Relaxed point defects in BeSnAs2 (I-42d)

Each is one defect in a periodic cell, named by the atoms that it adds and removes. Nearby atoms may have rearranged, and its site needn't be the most stable one. Unless it was free, the lattice is the bulk crystal's, which may come from another functional.

As in place of one Be atom (As25Be11Sn12, charge +3), loosely relaxed in r2SCAN+rVV10:
48
Lattice="2.7963 -8.389 -5.6267 2.7963 8.389 -5.6267 8.389 -2.7963 5.6267" pbc="T T T"
Be 5.684 -2.818 -8.426
Sn 8.446 -0.071 -8.368
Be 5.51 2.826 -8.424
As 4.194 -3.84 -7.034
As 6.973 -1.694 -6.99
As 4.201 1.701 -7.01
Sn 5.675 -5.517 -5.696
Be 8.378 2.759 -5.662
Be 8.387 -2.806 -5.635
Sn 5.578 0.009 -5.59
Sn 11.143 0.047 -5.566
Sn 5.649 5.504 -5.566
As 7.297 -4.171 -4.195
As 3.876 -1.409 -4.198
As 9.455 -1.402 -4.229
As 7.287 1.402 -4.221
As 3.892 4.169 -4.214
As 4.026 -6.882 -4.115
As 12.757 -4.285 -4.111
Be 2.832 0.081 -2.853
Sn 11.097 2.736 -2.867
Be 8.35 5.479 -2.874
Be 8.397 -5.588 -2.83
Sn 5.591 -2.779 -2.804
Be 8.363 -0.006 -2.832
Sn 5.597 2.781 -2.82
Sn 11.106 -2.72 -2.744
As 9.692 -9.99 -1.529
As 1.499 -1.214 -1.51
As 7.008 -6.682 -1.421
As 4.209 -4.521 -1.437
As 9.76 -4.494 -1.397
As 6.99 -1.094 -1.407
As 4.201 1.097 -1.397
As 9.77 1.064 -1.405
As 6.968 4.493 -1.414
Sn 8.322 2.75 -0.077
Be 11.172 -5.556 -0.01
Sn 8.377 -2.783 -0.006
As 0.002 0.001 -0.005
Be 5.608 -0.001 -0.016
Be 11.189 0.001 -0.015
As 10.092 -6.965 1.396
As 6.683 -4.219 1.356
As 4.524 -1.4 1.41
As 10.085 -1.388 1.385
As 6.672 1.393 1.413
Sn 8.459 0.073 2.756

As in place of one Be atom (As25Be11Sn12, charge +1), relaxed in r2SCAN+rVV10:
48
Lattice="2.7963 -8.389 -5.6267 2.7963 8.389 -5.6267 8.389 -2.7963 5.6267" pbc="T T T"
Be 5.639 -2.858 -8.396
Sn 8.437 -0.046 -8.4
Be 5.547 2.825 -8.399
As 4.202 -3.894 -7.007
As 6.988 -1.71 -7.024
As 4.198 1.687 -7.013
Sn 5.655 -5.563 -5.64
Be 8.402 -2.791 -5.641
Sn 5.607 -0.009 -5.624
Be 8.386 2.779 -5.644
Sn 5.626 5.523 -5.6
As 7.312 -4.153 -4.211
As 3.908 -1.41 -4.228
As 9.474 -1.39 -4.234
As 7.292 1.401 -4.222
As 3.885 4.173 -4.22
As 4.043 -6.859 -4.063
As 12.715 -4.343 -4.032
Be 2.866 0.05 -2.894
Be 8.339 5.558 -2.893
Be 8.381 -5.584 -2.835
Sn 5.588 -2.797 -2.8
Be 8.384 -0.003 -2.827
Sn 5.6 2.798 -2.82
Sn 11.165 2.766 -2.845
Sn 11.111 -2.759 -2.75
As 9.594 -9.899 -1.566
As 1.615 -1.249 -1.559
As 6.974 -6.643 -1.424
As 4.217 -4.53 -1.405
As 9.746 -4.505 -1.379
As 7 -1.097 -1.409
As 4.203 1.1 -1.411
As 9.778 1.09 -1.403
As 6.991 4.509 -1.423
Sn 8.337 -8.308 0.023
Be 11.175 -5.589 -0.004
Sn 8.367 -2.798 0.013
Be 5.596 -0.013 -0.028
Be 11.18 -0.01 -0.01
Sn 8.334 2.775 -0.041
As 10.089 -6.999 1.403
As 6.68 -4.21 1.401
As 4.489 -1.4 1.368
As 10.067 -1.39 1.401
As 6.656 1.399 1.389
Sn 8.404 0.069 2.773
As 8.374 -2.808 5.599

As in place of one Be atom (As25Be11Sn12, charge +2, atomic moments summing to 0.6 μB), relaxed in r2SCAN+rVV10:
48
Lattice="2.7963 -8.389 -5.6267 2.7963 8.389 -5.6267 8.389 -2.7963 5.6267" pbc="T T T"
Be 5.659 -2.839 -8.41
Sn 8.442 -0.056 -8.385
Be 5.529 2.829 -8.408
As 4.201 -3.87 -7.016
As 6.981 -1.7 -7.008
As 4.199 1.695 -7.011
Sn 5.663 -5.543 -5.662
Be 8.382 2.769 -5.654
Be 8.394 -2.797 -5.638
Sn 5.593 -0.001 -5.61
Sn 11.144 0.056 -5.585
Sn 5.635 5.519 -5.585
As 7.307 -4.163 -4.202
As 3.894 -1.408 -4.216
As 9.465 -1.395 -4.232
As 7.288 1.401 -4.223
As 3.888 4.172 -4.218
As 4.037 -6.867 -4.078
As 12.729 -4.317 -4.065
Be 2.85 0.066 -2.876
Sn 11.131 2.748 -2.856
Be 8.342 5.517 -2.886
Be 8.391 -5.587 -2.831
Sn 5.59 -2.786 -2.803
Be 8.372 -0.004 -2.83
Sn 5.599 2.79 -2.82
Sn 11.107 -2.74 -2.746
As 9.644 -9.943 -1.557
As 1.555 -1.238 -1.547
As 6.995 -6.667 -1.418
As 4.21 -4.521 -1.417
As 9.753 -4.499 -1.386
As 6.995 -1.097 -1.406
As 4.202 1.1 -1.406
As 9.772 1.077 -1.404
As 6.978 4.502 -1.419
Sn 8.328 2.764 -0.059
Be 11.175 -5.573 -0.007
Sn 8.372 -2.793 0.007
Be 5.602 -0.007 -0.023
Be 11.183 -0.003 -0.013
As 10.09 -6.983 1.399
As 6.682 -4.217 1.379
As 4.504 -1.398 1.386
As 10.075 -1.387 1.392
As 6.666 1.397 1.399
Sn 8.434 0.073 2.764
As 8.384 -2.801 5.613

Be in place of one As atom (As23Be13Sn12, charge +1), relaxed in r2SCAN+rVV10:
48
Lattice="2.7963 -8.389 -5.6267 2.7963 8.389 -5.6267 8.389 -2.7963 5.6267" pbc="T T T"
Sn 8.249 -0.012 -8.467
Be 5.649 -2.796 -8.426
Be 5.386 3.056 -8.183
As 4.214 -3.856 -7.058
As 7.015 -1.744 -6.97
As 4.213 1.635 -6.989
Sn 5.415 -5.666 -5.622
Be 8.37 -2.869 -5.592
Sn 5.64 -0.036 -5.575
Sn 11.112 -0.007 -5.597
Be 2.825 2.802 -5.606
Sn 5.651 5.603 -5.535
Be 4.23 -7.568 -4.739
As 7.201 -4.276 -4.238
As 12.935 -4.148 -4.169
As 3.889 -1.406 -4.212
As 9.457 -1.433 -4.186
As 7.305 1.418 -4.196
As 3.931 4.188 -4.198
Be 8.344 -5.622 -2.831
Sn 5.607 -2.785 -2.829
Sn 11.159 -2.795 -2.792
Be 2.861 0.05 -2.83
Be 8.392 0.008 -2.806
Sn 5.617 2.805 -2.778
Be 8.385 5.576 -2.808
As 9.763 -10.007 -1.419
As 6.95 -6.733 -1.436
As 4.225 -4.459 -1.371
As 9.748 -4.511 -1.408
As 6.99 -1.09 -1.401
As 4.208 1.142 -1.389
As 9.821 1.112 -1.379
As 7.02 4.503 -1.373
As 1.511 -1.045 -1.349
Be 10.875 5.267 -0.326
Be 5.625 -5.611 0.005
Be 11.201 -5.58 -0.039
Sn 8.408 -2.765 -0.004
Be 5.587 0.004 -0.019
Sn 8.399 2.794 0.015
As 10.107 -6.999 1.377
As 6.715 -4.17 1.411
As 10.095 -1.38 1.421
As 6.695 1.392 1.408
As 4.522 -1.354 1.466
Sn 8.396 -5.571 2.834
Sn 8.419 0.046 2.805

Be in place of one As atom (As23Be13Sn12, charge +3), relaxed in r2SCAN+rVV10:
48
Lattice="2.7963 -8.389 -5.6267 2.7963 8.389 -5.6267 8.389 -2.7963 5.6267" pbc="T T T"
Be 5.561 -2.812 -8.377
Be 5.326 3.083 -8.167
As 6.941 -1.553 -7.12
As 4.126 1.686 -6.994
As 4.189 -3.959 -6.881
Be 8.325 -2.717 -5.677
Be 2.79 -2.77 -5.598
Sn 5.546 0.034 -5.593
Sn 11.096 0.002 -5.588
Be 8.373 2.81 -5.604
Sn 5.507 5.484 -5.57
Sn 5.525 -5.701 -5.379
As 7.266 -4.139 -4.202
As 3.866 -1.376 -4.182
As 9.407 -1.382 -4.192
As 7.265 1.41 -4.207
As 3.803 4.155 -4.151
As 12.825 -4.205 -4.135
Sn 5.477 -8.116 -2.905
Be 8.394 -5.519 -2.804
Sn 11.111 -2.767 -2.798
Sn 5.586 -2.735 -2.799
Be 2.8 0.048 -2.807
Be 8.356 0.032 -2.792
Sn 11.1 2.783 -2.836
Sn 5.66 2.91 -2.847
Be 8.396 5.609 -2.75
As 9.741 -10.004 -1.388
As 7.001 -6.617 -1.394
As 4.207 -4.464 -1.391
As 9.775 -4.472 -1.359
As 6.992 -1.075 -1.378
As 9.738 1.141 -1.355
As 4.215 1.22 -1.426
As 6.971 4.563 -1.369
As 1.404 -1.075 -1.342
Be 10.883 5.33 -0.181
Sn 8.388 -2.761 0.027
Be 3.138 -0.1 -0.021
Be 5.616 0.036 -0.023
Be 11.125 -0.006 0.022
Sn 8.322 2.822 0.036
As 10.052 -6.98 1.396
As 6.655 -4.126 1.414
As 4.403 -1.343 1.403
As 10.045 -1.368 1.461
As 6.654 1.417 1.454
Sn 8.381 0.057 2.845

Be in place of one As atom (As23Be13Sn12, charge -1), loosely relaxed in r2SCAN+rVV10:
48
Lattice="2.7963 -8.389 -5.6267 2.7963 8.389 -5.6267 8.389 -2.7963 5.6267" pbc="T T T"
Be 5.621 -2.774 -8.458
Be 5.443 2.927 -8.248
As 4.257 -3.892 -7.058
As 7.038 -1.707 -7.024
As 4.195 1.626 -6.988
Be 2.851 -2.829 -5.661
Be 13.882 -2.756 -5.666
Be 8.403 -2.822 -5.626
Sn 5.635 -0.056 -5.6
Sn 11.183 -0.043 -5.649
Sn 5.474 -5.661 -5.528
Be 4.004 -7.2 -4.458
As 12.913 -4.165 -4.253
As 7.288 -4.217 -4.248
As 3.9 -1.424 -4.203
As 9.5 -1.424 -4.208
As 7.29 1.4 -4.202
As 3.911 4.183 -4.226
Sn 5.448 -8.257 -2.862
Be 8.354 5.572 -2.853
Be 8.375 -5.609 -2.83
Sn 5.629 -2.816 -2.829
Sn 11.196 -2.834 -2.822
Be 2.813 0.004 -2.805
Be 8.402 -0.015 -2.816
Sn 5.58 2.786 -2.782
As 7.016 -6.723 -1.397
As 4.214 -4.488 -1.381
As 9.788 -4.523 -1.399
As 1.388 -1.058 -1.38
As 6.992 -1.109 -1.399
As 4.175 1.118 -1.382
As 9.803 1.104 -1.41
As 7.011 4.468 -1.397
Be 5.632 -5.627 -0.007
Sn 2.792 -2.758 0.023
Sn 8.398 -2.806 -0.003
Be 5.566 -0.028 -0.012
Be 11.177 -0.007 0.007
Sn 8.395 2.776 0.035
As 10.151 -7.076 1.368
As 6.701 -4.215 1.398
As 4.443 -1.363 1.444
As 10.076 -1.397 1.424
As 6.673 1.36 1.405
Sn 8.438 -5.6 2.808
Sn 8.384 0.013 2.842
As 6.938 -1.731 4.163

Be in place of one As atom (As23Be13Sn12, charge -3), loosely relaxed in r2SCAN+rVV10:
48
Lattice="2.7963 -8.389 -5.6267 2.7963 8.389 -5.6267 8.389 -2.7963 5.6267" pbc="T T T"
Be 5.619 2.67 -8.476
Be 5.618 -2.782 -8.443
As 4.256 -3.912 -7.03
As 7.044 -1.682 -7.038
As 4.199 1.703 -6.998
Be 2.824 -2.841 -5.64
Be 8.391 -2.808 -5.634
Sn 5.604 -0.034 -5.636
Sn 5.367 -5.765 -5.441
As 7.27 -4.23 -4.286
Be 3.846 -7.058 -4.221
As 12.939 -4.116 -4.226
As 3.904 -1.428 -4.202
As 9.513 -1.406 -4.231
As 7.279 1.402 -4.227
As 3.935 4.217 -4.228
Sn 5.424 -8.252 -2.99
Be 8.354 -5.597 -2.838
Sn 5.612 -2.867 -2.829
Sn 11.206 -2.792 -2.792
Be 2.812 0.001 -2.789
Be 8.394 -0.019 -2.828
Sn 5.575 2.782 -2.781
As 6.974 -6.731 -1.451
As 4.154 -4.53 -1.431
As 9.789 -4.514 -1.405
As 6.984 -1.129 -1.414
As 1.369 -1.033 -1.354
As 4.164 1.136 -1.364
As 9.779 1.102 -1.404
As 7.022 4.475 -1.4
Sn 8.398 -8.38 -0.05
Be 11.176 -11.093 -0.006
Be 5.613 -5.615 -0.048
Sn 8.389 -2.817 0
Sn 2.852 -2.73 -0.009
Be 5.564 -0.039 -0.01
Be 11.174 0.004 0.008
Sn 8.416 2.801 0.065
As 10.121 -7.071 1.412
As 6.715 -4.264 1.41
As 10.073 -1.392 1.426
As 6.68 1.366 1.408
As 4.505 -1.388 1.484
Sn 8.47 -5.619 2.821
Be 5.613 -2.83 2.774
Sn 8.39 0.01 2.862
As 6.983 -1.744 4.204

Be in place of one As atom (As23Be13Sn12, charge +2, atomic moments summing to 0.6 μB), relaxed in r2SCAN+rVV10:
48
Lattice="2.7963 -8.389 -5.6267 2.7963 8.389 -5.6267 8.389 -2.7963 5.6267" pbc="T T T"
Be 5.575 -2.787 -8.384
Be 5.352 3.064 -8.179
As 4.183 -3.888 -6.959
As 6.962 -1.632 -7.048
As 4.149 1.674 -6.984
Be 8.337 -2.754 -5.637
Sn 5.568 0.001 -5.586
Sn 11.086 0.013 -5.609
Sn 5.554 5.502 -5.555
Sn 5.404 -5.665 -5.408
As 7.246 -4.174 -4.225
As 3.862 -1.382 -4.179
As 9.422 -1.385 -4.186
As 7.274 1.414 -4.207
As 3.83 4.169 -4.155
As 12.844 -4.181 -4.145
Sn 5.318 -8.133 -2.909
Be 8.359 -5.539 -2.807
Sn 11.118 -2.77 -2.79
Sn 5.601 -2.747 -2.813
Be 8.36 0.031 -2.79
Be 2.811 0.054 -2.804
Sn 11.135 2.784 -2.833
Sn 5.658 2.894 -2.827
Be 8.402 5.609 -2.759
As 9.749 -10.001 -1.39
As 6.962 -6.667 -1.428
As 4.219 -4.467 -1.39
As 9.749 -4.472 -1.371
As 6.974 -1.066 -1.378
As 9.761 1.14 -1.359
As 4.188 1.234 -1.416
As 6.987 4.557 -1.363
As 1.426 -1.075 -1.335
Be 10.911 5.356 -0.184
Be 5.604 -5.59 0.014
Be 11.177 -5.554 0.004
Sn 8.381 -2.752 0.021
Be 5.587 0.039 -0.02
Be 11.146 -0.003 0.029
Sn 8.346 2.823 0.038
Be 3.121 -0.051 0.05
As 10.075 -6.992 1.383
As 6.669 -4.136 1.42
As 4.395 -1.319 1.446
As 6.651 1.422 1.439
As 10.045 -1.365 1.458
Sn 8.38 0.073 2.843

Be in place of one As atom (As23Be13Sn12, charge -2, atomic moments summing to 0.5 μB), loosely relaxed in r2SCAN+rVV10:
48
Lattice="2.7963 -8.389 -5.6267 2.7963 8.389 -5.6267 8.389 -2.7963 5.6267" pbc="T T T"
Be 5.621 -2.771 -8.446
Be 5.58 2.745 -8.42
As 4.257 -3.908 -7.049
As 7.047 -1.693 -7.028
As 4.213 1.668 -7.001
Be 2.832 -2.843 -5.656
Be 8.402 -2.82 -5.627
Sn 5.617 -0.047 -5.614
Be 2.799 2.79 -5.626
Sn 5.413 -5.72 -5.477
Be 3.854 -7.039 -4.253
As 7.282 -4.23 -4.266
As 12.935 -4.135 -4.243
As 3.898 -1.434 -4.207
As 9.509 -1.418 -4.216
As 7.284 1.4 -4.21
As 3.915 4.198 -4.225
Sn 5.417 -8.245 -2.935
Be 8.368 -5.61 -2.832
Sn 5.622 -2.843 -2.832
Sn 11.21 -2.81 -2.809
Be 2.809 -0.009 -2.804
Be 8.401 -0.014 -2.82
Sn 5.573 2.782 -2.781
As 6.999 -6.734 -1.418
As 4.191 -4.511 -1.404
As 9.791 -4.52 -1.408
As 1.382 -1.069 -1.377
As 6.991 -1.12 -1.408
As 4.16 1.12 -1.374
As 9.799 1.109 -1.406
As 7.018 4.466 -1.397
Be 11.158 -11.11 -0.012
Sn 8.398 -8.403 -0.022
Be 5.624 -5.619 -0.025
Sn 2.819 -2.766 0.005
Sn 8.396 -2.812 0.003
Be 5.563 -0.035 -0.018
Sn 8.412 2.789 0.057
As 10.135 -7.069 1.398
As 6.698 -4.222 1.402
As 10.079 -1.396 1.421
As 6.673 1.36 1.399
As 4.451 -1.365 1.454
Sn 8.446 -5.604 2.796
Be 5.575 -2.807 2.777
Sn 8.382 0.01 2.843
As 6.963 -1.732 4.191

Be in place of one Sn atom (As24Be13Sn11, charge -2), relaxed in r2SCAN+rVV10:
48
Lattice="2.7963 -8.389 -5.6267 2.7963 8.389 -5.6267 8.389 -2.7963 5.6267" pbc="T T T"
Be 5.649 -2.756 -8.382
Sn 8.311 -0.049 -8.358
Be 5.549 2.746 -8.384
As 4.203 -3.893 -7.014
As 6.829 -1.544 -6.845
As 4.364 1.542 -6.85
Be 8.335 -2.771 -5.674
Be 2.855 2.762 -5.671
Sn 5.605 -5.6 -5.61
Be 2.842 -2.738 -5.587
Be 5.597 0 -5.637
Sn 11.187 0.011 -5.602
Be 8.341 2.729 -5.619
Sn 5.59 5.575 -5.618
As 4.067 -1.23 -4.396
As 7.123 1.234 -4.403
As 3.9 -6.998 -4.202
As 7.282 -4.174 -4.202
As 12.884 -4.19 -4.196
As 9.513 -1.432 -4.207
As 3.891 4.189 -4.193
Sn 5.534 -2.723 -2.882
Be 2.85 -0.045 -2.895
Be 8.341 0.026 -2.902
Sn 5.637 2.72 -2.898
Be 8.392 -5.594 -2.819
Sn 11.179 2.795 -2.806
Be 8.375 5.577 -2.824
Sn 11.256 -2.74 -2.729
As 9.774 -10.086 -1.397
As 6.988 -6.706 -1.414
As 4.201 -4.475 -1.424
As 9.798 -4.493 -1.404
As 1.431 -1.103 -1.429
As 6.991 -1.106 -1.421
As 4.187 1.102 -1.42
As 9.774 1.077 -1.426
As 6.959 4.463 -1.428
Sn 8.374 -2.806 -0.005
Be 0.017 -0.01 -0.01
Be 5.584 -0.009 -0.013
Sn 8.401 2.803 -0.004
As 10.102 -6.98 1.432
As 6.675 -4.225 1.4
As 4.454 -1.383 1.434
As 10.079 -1.396 1.4
As 6.701 1.39 1.406
Sn 8.396 -0.002 2.828

Be in place of one Sn atom (As24Be13Sn11, charge -1, atomic moments summing to 0.6 μB), relaxed in r2SCAN+rVV10:
48
Lattice="2.7963 -8.389 -5.6267 2.7963 8.389 -5.6267 8.389 -2.7963 5.6267" pbc="T T T"
Be 5.633 -2.757 -8.37
Sn 8.321 -0.036 -8.364
Be 5.562 2.757 -8.385
As 4.2 -3.903 -7.026
As 6.824 -1.542 -6.869
As 4.375 1.543 -6.867
Sn 5.6 -5.598 -5.608
Be 8.336 -2.769 -5.648
Be 2.836 -2.737 -5.582
Be 5.601 0.002 -5.588
Be 8.349 2.734 -5.614
Be 2.84 2.758 -5.646
Sn 5.594 5.579 -5.618
As 4.073 -1.241 -4.411
As 7.126 1.241 -4.406
As 3.899 -7.001 -4.207
As 7.278 -4.176 -4.213
As 12.887 -4.19 -4.212
As 9.511 -1.422 -4.217
As 3.893 4.183 -4.205
Sn 5.536 -2.73 -2.874
Be 2.854 -0.046 -2.881
Be 8.345 0.018 -2.879
Sn 5.634 2.724 -2.877
Be 8.392 -5.597 -2.816
Sn 11.183 2.796 -2.81
Be 8.374 5.582 -2.822
Sn 11.251 -2.746 -2.729
As 9.77 -10.089 -1.399
As 6.988 -6.699 -1.411
As 4.202 -4.476 -1.421
As 9.798 -4.495 -1.42
As 1.433 -1.103 -1.429
As 6.987 -1.105 -1.426
As 4.185 1.099 -1.424
As 9.775 1.077 -1.433
As 6.957 4.473 -1.43
Sn 8.394 -8.372 0.02
Sn 8.373 -2.815 -0.011
Be 0.021 -0.006 -0.014
Be 5.586 -0.01 -0.008
Sn 8.397 2.799 0.007
As 10.106 -6.982 1.431
As 6.671 -4.223 1.403
As 4.455 -1.381 1.433
As 10.077 -1.409 1.389
As 6.695 1.389 1.398
Sn 8.393 -0.004 2.824

Sn in place of one Be atom (As24Be11Sn13, charge +2), loosely relaxed in r2SCAN+rVV10:
48
Lattice="2.7963 -8.389 -5.6267 2.7963 8.389 -5.6267 8.389 -2.7963 5.6267" pbc="T T T"
Be 5.641 -2.855 -8.399
Sn 8.463 -0.048 -8.357
Be 5.549 2.851 -8.394
As 4.204 -3.892 -7.003
As 6.984 -1.699 -7.015
As 4.203 1.699 -7.02
Sn 5.685 -5.537 -5.65
Be 8.395 -2.791 -5.637
Sn 5.606 0.008 -5.622
Sn 11.155 0.056 -5.585
Be 8.382 2.779 -5.65
Sn 5.619 5.524 -5.586
As 7.318 -4.154 -4.195
As 3.914 -1.398 -4.236
As 9.476 -1.393 -4.232
As 7.289 1.406 -4.221
As 3.877 4.171 -4.219
As 12.695 -4.355 -4.05
As 4.074 -6.834 -4.043
Be 2.857 0.052 -2.887
Sn 11.123 2.733 -2.872
Be 8.319 5.521 -2.897
Be 8.399 -5.584 -2.828
Sn 5.59 -2.781 -2.805
Be 8.372 -0.007 -2.833
Sn 5.587 2.788 -2.827
Sn 11.102 -2.745 -2.736
As 9.622 -9.937 -1.592
As 1.549 -1.258 -1.581
As 7.011 -6.665 -1.398
As 4.205 -4.497 -1.4
As 9.756 -4.498 -1.375
As 6.996 -1.099 -1.407
As 4.197 1.094 -1.406
As 9.769 1.074 -1.406
As 6.969 4.501 -1.424
Sn 8.311 2.754 -0.067
Be 11.186 -5.574 -0.007
Sn 8.367 -2.795 0.009
Be 5.597 -0.014 -0.025
Be 11.183 -0.008 -0.017
Sn 11.18 5.593 -0.001
As 10.103 -6.984 1.398
As 6.676 -4.215 1.381
As 4.485 -1.399 1.383
As 10.076 -1.392 1.388
As 6.658 1.393 1.391
Sn 8.434 0.077 2.75
